Relaxed crystal structures

Ti4N3 (R-3m), no spin, relaxed in r2SCAN:
{"group": "R-3m", "cell": {"a": 2.985, "c": 29.099}, "sites": [["Ti", "6c", 0, 0, 0.1239], ["Ti", "6c", 0, 0, 0.3767], ["N", "3a", 0, 0, 0], ["N", "6c", 0, 0, 0.2491]]}

Ti4N3 (R-3m), relaxed in OFR2:
{"group": "R-3m", "cell": {"a": 2.981, "c": 28.79}, "sites": [["Ti", "6c", 0, 0, 0.1253], ["Ti", "6c", 0, 0, 0.2902], ["N", "3a", 0, 0, 0], ["N", "6c", 0, 0, 0.4185]]}
